Relaxed structures from a DFT study of Ag on Pt's site at the 1/2⟨110⟩ 60° dislocation in Pt (Fm-3m)

They can include metastable forms and reference structures, such as a clean host or a free molecule. Learned potentials proposed many of the starting structures, and made any amorphous part.

The defect in the dipole's cell (AgPt629), relaxed in PBEsol with the first 423 atoms held:
630
Lattice="42.2779 0 -0.6929 1.1936 27.1104 0.6847 0 0 8.3149" pbc="T T T"
Pt 19.886 1.14 -0.294
Pt 40.86 10.074 -0.264
Pt 42.398 12.442 -0.335
Pt 14.929 1.365 -0.198
Pt 28.166 5.28 -0.194
Pt 23.306 5.441 -0.23
Pt 25.012 7.633 -0.173
Pt 39.349 7.726 -0.17
Pt 36.134 9.88 -0.16
Pt 37.696 12.225 -0.211
Pt 41.211 3.319 -0.053
Pt 33.006 5.25 -0.098
Pt 37.839 5.403 -0.083
Pt 29.799 7.508 -0.136
Pt 34.577 7.553 -0.115
Pt 31.403 9.778 -0.118
Pt 26.667 9.852 -0.117
Pt 39.685 1.034 0.012
Pt 23.578 12.271 -0.046
Pt 20.491 14.74 0.061
Pt 6.497 8.136 0.16
Pt 19.104 19.406 0.208
Pt 3.283 10.302 0.276
Pt 1.832 7.935 0.397
Pt 19.376 26.111 0.375
Pt 3.902 3.552 0.641
Pt 0.425 5.613 0.55
Pt 2.385 1.282 0.67
Pt 5.384 5.79 0.67
Pt 7.409 1.505 0.841
Pt 42.799 23.824 0.782
Pt 17.409 1.259 1.143
Pt 40.049 12.33 1.115
Pt 41.607 14.702 1.062
Pt 12.444 1.446 1.191
Pt 19.124 3.394 1.151
Pt 9.064 3.68 1.159
Pt 30.59 5.237 1.244
Pt 25.738 5.352 1.16
Pt 20.866 5.542 1.173
Pt 15.929 5.752 1.247
Pt 27.405 7.556 1.227
Pt 22.625 7.728 1.214
Pt 41.734 7.829 1.162
Pt 38.498 9.97 1.181
Pt 14.135 3.605 1.255
Pt 35.419 5.313 1.308
Pt 40.266 5.507 1.277
Pt 10.762 5.854 1.346
Pt 32.19 7.507 1.269
Pt 36.963 7.631 1.253
Pt 17.899 7.949 1.26
Pt 13.284 8.148 1.343
Pt 29.034 9.793 1.27
Pt 33.769 9.811 1.255
Pt 24.306 9.941 1.27
Pt 19.616 10.17 1.302
Pt 42.171 1.156 1.377
Pt 38.747 3.204 1.353
Pt 8.763 8.133 1.436
Pt 14.958 10.408 1.369
Pt 21.236 12.392 1.36
Pt 16.558 12.638 1.411
Pt 2.049 26.11 1.411
Pt 7.009 26.345 1.436
Pt 10.299 10.499 1.458
Pt 11.866 12.784 1.473
Pt 18.149 14.861 1.467
Pt 13.451 15.044 1.499
Pt 8.742 15.061 1.545
Pt 19.773 17.083 1.526
Pt 15.062 17.283 1.539
Pt 10.327 17.362 1.539
Pt 7.154 19.589 1.536
Pt 3.893 21.74 1.505
Pt 8.726 21.892 1.52
Pt 5.439 24.047 1.453
Pt 5.625 10.413 1.583
Pt 7.17 12.741 1.56
Pt 4.032 14.919 1.631
Pt 5.595 17.263 1.58
Pt 2.381 19.417 1.591
Pt 16.719 19.502 1.596
Pt 11.931 19.631 1.558
Pt 13.566 21.857 1.617
Pt 10.327 24.161 1.561
Pt 4.186 8.041 1.68
Pt 0.937 10.184 1.742
Pt 2.468 12.557 1.679
Pt 0.869 17.07 1.684
Pt 18.426 21.693 1.653
Pt 20.14 23.853 1.695
Pt 15.229 24.049 1.711
Pt 11.971 26.372 1.709
Pt 16.908 26.219 1.792
Pt 2.878 5.714 1.933
Pt 1.406 3.435 2.005
Pt 4.893 1.414 2.082
Pt 41.839 25.987 2.124
Pt 6.46 3.672 2.175
Pt 42.273 19.314 2.337
Pt 42.398 12.442 2.437
Pt 19.886 1.14 2.478
Pt 9.943 1.492 2.474
Pt 21.594 3.28 2.498
Pt 23.306 5.441 2.541
Pt 40.859 10.074 2.507
Pt 14.929 1.365 2.573
Pt 16.637 3.508 2.587
Pt 28.166 5.28 2.577
Pt 18.411 5.65 2.59
Pt 8.079 5.824 2.644
Pt 29.799 7.508 2.636
Pt 25.012 7.633 2.599
Pt 39.349 7.726 2.602
Pt 20.252 7.835 2.617
Pt 36.134 9.88 2.612
Pt 37.696 12.225 2.561
Pt 41.211 3.319 2.719
Pt 11.615 3.668 2.662
Pt 33.006 5.25 2.674
Pt 37.839 5.403 2.688
Pt 13.394 5.828 2.683
Pt 34.577 7.553 2.657
Pt 15.576 8.061 2.684
Pt 31.403 9.778 2.654
Pt 26.667 9.852 2.654
Pt 21.955 10.049 2.667
Pt 17.285 10.295 2.717
Pt 23.578 12.271 2.726
Pt 39.685 1.034 2.783
Pt 11.017 8.177 2.773
Pt 12.629 10.482 2.798
Pt 18.898 12.518 2.77
Pt 14.214 12.732 2.826
Pt 20.491 14.74 2.833
Pt 2.986 23.939 2.84
Pt 4.534 26.236 2.789
Pt 6.497 8.136 2.932
Pt 7.97 10.47 2.898
Pt 9.519 12.784 2.899
Pt 15.803 14.967 2.87
Pt 11.096 15.078 2.904
Pt 17.423 17.193 2.923
Pt 7.96 17.331 2.938
Pt 12.695 17.344 2.923
Pt 4.767 19.512 2.939
Pt 9.541 19.634 2.925
Pt 1.466 21.637 2.916
Pt 6.312 21.83 2.886
Pt 11.142 21.902 2.95
Pt 7.883 24.131 2.87
Pt 9.486 26.403 2.935
Pt 3.283 10.302 3.048
Pt 4.817 12.664 3.001
Pt 6.387 15.004 2.968
Pt 3.231 17.173 3.01
Pt 19.104 19.406 2.98
Pt 14.325 19.58 2.967
Pt 15.994 21.783 3.035
Pt 12.779 24.121 3.044
Pt 1.679 14.814 3.077
Pt 17.681 23.958 3.103
Pt 19.376 26.111 3.147
Pt 1.832 7.935 3.169
Pt 14.443 26.308 3.173
Pt 0.425 5.613 3.322
Pt 2.385 1.282 3.441
Pt 3.902 3.552 3.412
Pt 5.385 5.79 3.442
Pt 7.409 1.505 3.613
Pt 42.799 23.824 3.553
Pt 41.607 14.702 3.833
Pt 17.409 1.259 3.915
Pt 19.124 3.394 3.923
Pt 9.064 3.68 3.931
Pt 25.738 5.352 3.931
Pt 20.866 5.543 3.944
Pt 41.734 7.829 3.933
Pt 40.049 12.33 3.886
Pt 12.444 1.446 3.963
Pt 14.135 3.605 4.027
Pt 30.59 5.237 4.016
Pt 40.266 5.507 4.048
Pt 15.929 5.752 4.018
Pt 32.19 7.507 4.04
Pt 27.405 7.556 3.998
Pt 36.963 7.631 4.025
Pt 22.625 7.728 3.986
Pt 17.9 7.949 4.032
Pt 29.034 9.793 4.042
Pt 33.769 9.811 4.026
Pt 24.306 9.941 4.042
Pt 38.498 9.97 3.953
Pt 42.171 1.156 4.149
Pt 38.747 3.204 4.125
Pt 35.419 5.313 4.079
Pt 10.763 5.854 4.118
Pt 13.284 8.148 4.114
Pt 19.616 10.17 4.074
Pt 14.958 10.408 4.14
Pt 21.236 12.392 4.132
Pt 8.763 8.133 4.208
Pt 10.299 10.499 4.23
Pt 16.558 12.638 4.183
Pt 11.866 12.784 4.245
Pt 18.149 14.861 4.239
Pt 5.439 24.047 4.225
Pt 2.049 26.11 4.182
Pt 7.009 26.345 4.208
Pt 7.17 12.741 4.331
Pt 13.451 15.044 4.271
Pt 8.742 15.061 4.316
Pt 19.773 17.083 4.298
Pt 15.062 17.283 4.311
Pt 10.327 17.362 4.311
Pt 7.153 19.589 4.308
Pt 11.931 19.631 4.33
Pt 3.893 21.74 4.277
Pt 8.726 21.892 4.292
Pt 10.327 24.161 4.332
Pt 5.625 10.413 4.355
Pt 2.468 12.557 4.45
Pt 4.032 14.919 4.403
Pt 5.595 17.263 4.352
Pt 2.381 19.417 4.362
Pt 16.719 19.502 4.367
Pt 18.426 21.693 4.425
Pt 13.566 21.857 4.389
Pt 4.186 8.041 4.452
Pt 0.937 10.184 4.514
Pt 0.869 17.07 4.456
Pt 20.14 23.853 4.467
Pt 15.229 24.049 4.482
Pt 11.971 26.372 4.48
Pt 16.908 26.219 4.564
Pt 2.878 5.714 4.705
Pt 1.406 3.435 4.777
Pt 4.894 1.414 4.854
Pt 6.46 3.672 4.947
Pt 41.839 25.987 4.895
Pt 42.273 19.314 5.109
Pt 19.886 1.14 5.25
Pt 9.943 1.492 5.246
Pt 42.398 12.442 5.208
Pt 14.929 1.365 5.345
Pt 21.594 3.28 5.27
Pt 28.166 5.28 5.349
Pt 23.306 5.441 5.313
Pt 40.859 10.074 5.279
Pt 37.696 12.225 5.332
Pt 16.638 3.508 5.359
Pt 11.615 3.668 5.433
Pt 33.006 5.25 5.445
Pt 18.412 5.65 5.362
Pt 8.079 5.824 5.416
Pt 29.799 7.508 5.408
Pt 25.012 7.633 5.37
Pt 34.577 7.553 5.428
Pt 39.349 7.726 5.373
Pt 20.252 7.835 5.389
Pt 31.403 9.778 5.425
Pt 26.667 9.852 5.426
Pt 36.134 9.88 5.384
Pt 21.955 10.049 5.439
Pt 41.211 3.319 5.491
Pt 37.839 5.403 5.46
Pt 13.394 5.828 5.455
Pt 15.576 8.061 5.456
Pt 11.017 8.177 5.545
Pt 17.285 10.295 5.489
Pt 23.578 12.271 5.498
Pt 18.898 12.518 5.542
Pt 39.685 1.034 5.555
Pt 12.629 10.482 5.569
Pt 14.214 12.732 5.597
Pt 20.491 14.74 5.604
Pt 15.803 14.967 5.641
Pt 2.986 23.939 5.612
Pt 7.883 24.131 5.642
Pt 4.534 26.236 5.56
Pt 6.497 8.136 5.703
Pt 7.97 10.47 5.67
Pt 9.519 12.784 5.67
Pt 6.387 15.004 5.739
Pt 11.096 15.078 5.675
Pt 17.423 17.193 5.695
Pt 7.96 17.331 5.71
Pt 12.695 17.344 5.695
Pt 4.767 19.512 5.711
Pt 9.541 19.634 5.697
Pt 14.325 19.58 5.739
Pt 1.465 21.637 5.688
Pt 6.312 21.83 5.658
Pt 11.142 21.902 5.722
Pt 9.486 26.403 5.706
Pt 3.283 10.302 5.819
Pt 4.817 12.664 5.772
Pt 1.679 14.814 5.848
Pt 3.231 17.173 5.782
Pt 19.104 19.406 5.751
Pt 15.994 21.783 5.807
Pt 12.779 24.121 5.815
Pt 1.832 7.935 5.94
Pt 17.68 23.958 5.875
Pt 19.376 26.111 5.919
Pt 14.443 26.308 5.944
Pt 0.425 5.613 6.093
Pt 2.385 1.282 6.213
Pt 3.902 3.552 6.184
Pt 5.385 5.79 6.213
Pt 42.799 23.824 6.325
Pt 7.409 1.505 6.384
Pt 41.607 14.702 6.605
Pt 17.409 1.259 6.687
Pt 12.444 1.446 6.735
Pt 19.124 3.394 6.695
Pt 9.064 3.68 6.702
Pt 25.738 5.352 6.703
Pt 20.866 5.543 6.716
Pt 41.734 7.829 6.705
Pt 38.498 9.97 6.725
Pt 40.049 12.33 6.658
Pt 14.135 3.605 6.798
Pt 30.59 5.237 6.788
Pt 40.266 5.507 6.82
Pt 15.929 5.752 6.79
Pt 32.19 7.507 6.812
Pt 27.405 7.556 6.77
Pt 36.963 7.631 6.797
Pt 22.625 7.728 6.758
Pt 17.9 7.949 6.803
Pt 29.034 9.793 6.814
Pt 33.769 9.811 6.798
Pt 24.306 9.941 6.814
Pt 19.616 10.17 6.846
Pt 42.171 1.156 6.921
Pt 38.747 3.204 6.897
Pt 35.419 5.313 6.851
Pt 10.762 5.854 6.889
Pt 13.284 8.148 6.886
Pt 14.958 10.408 6.912
Pt 21.236 12.392 6.904
Pt 8.763 8.133 6.98
Pt 10.299 10.499 7.002
Pt 16.558 12.638 6.954
Pt 11.866 12.784 7.017
Pt 18.149 14.861 7.011
Pt 13.451 15.044 7.042
Pt 3.893 21.74 7.048
Pt 5.439 24.047 6.996
Pt 2.049 26.11 6.954
Pt 7.009 26.345 6.979
Pt 5.625 10.413 7.126
Pt 7.17 12.741 7.103
Pt 8.742 15.061 7.088
Pt 19.773 17.083 7.07
Pt 5.595 17.263 7.123
Pt 15.062 17.283 7.083
Pt 10.327 17.362 7.083
Pt 2.381 19.417 7.134
Pt 16.719 19.502 7.139
Pt 7.153 19.589 7.08
Pt 11.931 19.631 7.101
Pt 8.726 21.892 7.063
Pt 10.327 24.161 7.104
Pt 4.186 8.041 7.224
Pt 2.468 12.557 7.222
Pt 4.032 14.919 7.174
Pt 0.869 17.07 7.227
Pt 18.426 21.693 7.196
Pt 13.566 21.857 7.16
Pt 20.14 23.853 7.239
Pt 0.937 10.184 7.286
Pt 15.229 24.049 7.254
Pt 16.908 26.219 7.336
Pt 11.971 26.372 7.252
Pt 1.406 3.435 7.549
Pt 2.878 5.714 7.477
Pt 4.893 1.414 7.625
Pt 6.46 3.672 7.718
Pt 41.839 25.987 7.667
Pt 42.273 19.314 7.88
Pt 9.943 1.492 8.018
Pt 21.594 3.28 8.042
Pt 16.637 3.508 8.131
Pt 18.411 5.65 8.134
Pt 11.615 3.668 8.205
Pt 8.079 5.824 8.187
Pt 13.393 5.828 8.227
Pt 20.252 7.835 8.16
Pt 15.576 8.061 8.227
Pt 21.955 10.049 8.211
Pt 11.017 8.177 8.317
Pt 17.285 10.295 8.261
Pt 12.629 10.482 8.341
Pt 18.898 12.518 8.314
Pt 4.533 26.236 8.332
Pt 7.97 10.47 8.442
Pt 14.214 12.732 8.369
Pt 9.519 12.784 8.442
Pt 15.803 14.967 8.413
Pt 11.096 15.078 8.447
Pt 6.312 21.83 8.429
Pt 2.986 23.939 8.384
Pt 7.883 24.131 8.414
Pt 4.817 12.664 8.544
Pt 6.387 15.004 8.511
Pt 17.423 17.193 8.467
Pt 7.96 17.331 8.482
Pt 12.695 17.344 8.467
Pt 4.767 19.512 8.483
Pt 9.541 19.634 8.468
Pt 14.325 19.58 8.511
Pt 1.465 21.637 8.46
Pt 11.142 21.902 8.493
Pt 9.485 26.403 8.478
Pt 1.679 14.814 8.62
Pt 3.231 17.173 8.554
Pt 15.994 21.783 8.578
Pt 17.68 23.958 8.647
Pt 12.779 24.121 8.587
Pt 14.443 26.308 8.716
Pt 24.825 0.919 -0.367
Pt 29.765 0.766 -0.283
Pt 26.504 3.089 -0.285
Pt 39.26 14.588 -0.259
Pt 31.407 2.98 -0.138
Pt 28.276 12.093 -0.077
Pt 32.988 12.078 -0.124
Pt 29.862 14.349 -0.053
Pt 34.561 14.404 -0.14
Pt 34.732 0.805 -0.015
Pt 36.293 3.096 -0.031
Pt 25.169 14.5 0.01
Pt 31.434 16.632 -0.04
Pt 32.962 19.014 -0.021
Pt 26.77 16.736 0.053
Pt 22.112 16.963 0.119
Pt 28.457 19.002 0.079
Ag 31.024 21.262 0.081
Pt 23.832 19.186 0.162
Pt 25.815 21.39 0.176
Pt 20.868 21.592 0.25
Pt 27.616 23.533 0.171
Pt 29.298 25.692 0.242
Pt 32.696 23.477 0.263
Pt 22.614 23.742 0.27
Pt 24.329 25.877 0.278
Pt 34.347 25.658 0.582
Pt 36.351 21.357 0.749
Pt 37.834 23.595 0.777
Pt 39.35 25.864 0.751
Pt 41.307 21.531 0.87
Pt 27.291 0.833 1.026
Pt 22.358 1.023 1.047
Pt 39.897 19.209 1.02
Pt 24.052 3.177 1.093
Pt 38.444 16.844 1.142
Pt 28.956 3.018 1.153
Pt 35.342 12.14 1.224
Pt 36.911 14.482 1.19
Pt 32.248 0.741 1.26
Pt 33.85 3.013 1.324
Pt 30.632 12.058 1.289
Pt 25.924 12.169 1.324
Pt 32.212 14.348 1.29
Pt 33.759 16.673 1.293
Pt 35.229 19.012 1.257
Pt 37.202 0.908 1.406
Pt 27.512 14.405 1.366
Pt 22.829 14.614 1.422
Pt 29.098 16.647 1.393
Pt 30.705 18.921 1.432
Pt 24.443 16.841 1.476
Pt 26.155 19.079 1.508
Pt 28.34 21.314 1.516
Pt 30.123 23.474 1.549
Pt 21.477 19.298 1.576
Pt 33.673 21.321 1.568
Pt 23.322 21.486 1.601
Pt 25.102 23.63 1.604
Pt 26.809 25.774 1.623
Pt 31.794 25.647 1.72
Pt 21.848 25.994 1.714
Pt 35.269 23.477 2.015
Pt 36.84 25.731 2.112
Pt 40.325 23.709 2.186
Pt 38.851 21.431 2.256
Pt 24.823 0.919 2.404
Pt 40.791 16.96 2.447
Pt 29.762 0.767 2.489
Pt 26.505 3.087 2.488
Pt 39.26 14.588 2.512
Pt 37.542 19.105 2.507
Pt 31.406 2.979 2.634
Pt 32.988 12.077 2.648
Pt 34.56 14.402 2.631
Pt 36.103 16.736 2.607
Pt 36.292 3.095 2.741
Pt 28.275 12.092 2.694
Pt 29.86 14.343 2.719
Pt 31.436 16.612 2.736
Pt 32.96 19.009 2.749
Pt 34.719 0.795 2.757
Pt 25.169 14.499 2.782
Pt 26.77 16.731 2.824
Pt 22.112 16.962 2.89
Pt 28.443 18.989 2.85
Pt 23.827 19.184 2.932
Pt 30.949 21.264 2.859
Pt 25.786 21.385 2.949
Pt 27.599 23.534 2.941
Pt 20.863 21.591 3.02
Pt 32.648 23.449 3.028
Pt 22.608 23.74 3.04
Pt 29.283 25.705 3.019
Pt 24.324 25.876 3.049
Pt 34.311 25.633 3.352
Pt 36.341 21.354 3.522
Pt 37.824 23.59 3.55
Pt 39.343 25.861 3.523
Pt 41.305 21.531 3.641
Pt 27.286 0.835 3.799
Pt 22.357 1.022 3.819
Pt 39.898 19.208 3.79
Pt 28.956 3.018 3.925
Pt 24.051 3.177 3.864
Pt 38.445 16.843 3.914
Pt 32.242 0.734 4.031
Pt 35.342 12.14 3.996
Pt 36.911 14.482 3.962
Pt 35.225 19.014 4.031
Pt 33.848 3.009 4.095
Pt 30.631 12.055 4.061
Pt 25.924 12.168 4.095
Pt 32.213 14.343 4.064
Pt 27.512 14.404 4.138
Pt 33.762 16.675 4.063
Pt 37.195 0.906 4.176
Pt 22.829 14.614 4.194
Pt 29.099 16.649 4.165
Pt 24.442 16.84 4.247
Pt 30.711 18.938 4.19
Pt 26.151 19.075 4.28
Pt 21.474 19.296 4.348
Pt 28.315 21.309 4.282
Pt 33.628 21.316 4.329
Pt 30.105 23.464 4.315
Pt 23.305 21.483 4.374
Pt 25.088 23.628 4.376
Pt 26.797 25.772 4.395
Pt 31.777 25.64 4.494
Pt 21.847 25.994 4.486
Pt 35.253 23.463 4.789
Pt 36.826 25.724 4.88
Pt 38.86 21.43 5.025
Pt 40.327 23.711 4.956
Pt 24.824 0.918 5.177
Pt 40.791 16.959 5.22
Pt 29.761 0.766 5.262
Pt 26.504 3.089 5.258
Pt 39.26 14.587 5.284
Pt 37.545 19.101 5.275
Pt 31.406 2.978 5.405
Pt 32.988 12.078 5.419
Pt 34.56 14.403 5.403
Pt 36.103 16.735 5.379
Pt 34.719 0.794 5.528
Pt 36.292 3.095 5.512
Pt 28.275 12.092 5.466
Pt 29.861 14.345 5.49
Pt 31.436 16.614 5.499
Pt 32.96 19.008 5.533
Pt 25.169 14.499 5.554
Pt 26.77 16.731 5.596
Pt 28.443 18.989 5.622
Pt 30.928 21.261 5.62
Pt 22.112 16.963 5.663
Pt 23.827 19.184 5.706
Pt 25.775 21.383 5.713
Pt 27.592 23.532 5.713
Pt 20.862 21.591 5.794
Pt 32.638 23.44 5.816
Pt 22.608 23.74 5.814
Pt 29.276 25.707 5.779
Pt 24.324 25.876 5.822
Pt 34.311 25.629 6.122
Pt 36.38 21.353 6.291
Pt 37.837 23.597 6.318
Pt 39.348 25.865 6.292
Pt 41.308 21.531 6.413
Pt 27.29 0.833 6.574
Pt 22.359 1.023 6.59
Pt 24.052 3.177 6.636
Pt 39.898 19.209 6.563
Pt 28.955 3.018 6.697
Pt 36.911 14.482 6.733
Pt 38.444 16.843 6.686
Pt 32.247 0.736 6.801
Pt 30.632 12.058 6.833
Pt 35.342 12.14 6.767
Pt 32.212 14.348 6.838
Pt 33.759 16.673 6.835
Pt 35.232 19.015 6.799
Pt 37.203 0.911 6.946
Pt 33.848 3.011 6.865
Pt 25.925 12.169 6.867
Pt 27.512 14.405 6.911
Pt 29.097 16.648 6.939
Pt 30.707 18.921 6.948
Pt 22.829 14.615 6.966
Pt 24.443 16.842 7.019
Pt 28.321 21.312 7.049
Pt 26.156 19.081 7.054
Pt 21.477 19.299 7.121
Pt 33.697 21.322 7.09
Pt 23.32 21.486 7.149
Pt 30.107 23.475 7.085
Pt 25.1 23.629 7.149
Pt 26.807 25.774 7.169
Pt 31.787 25.642 7.263
Pt 21.849 25.994 7.258
Pt 35.285 23.476 7.556
Pt 36.847 25.734 7.65
Pt 40.328 23.711 7.729
Pt 38.86 21.431 7.801
Pt 40.791 16.96 7.991
Pt 37.543 19.105 8.05
Pt 36.102 16.736 8.151
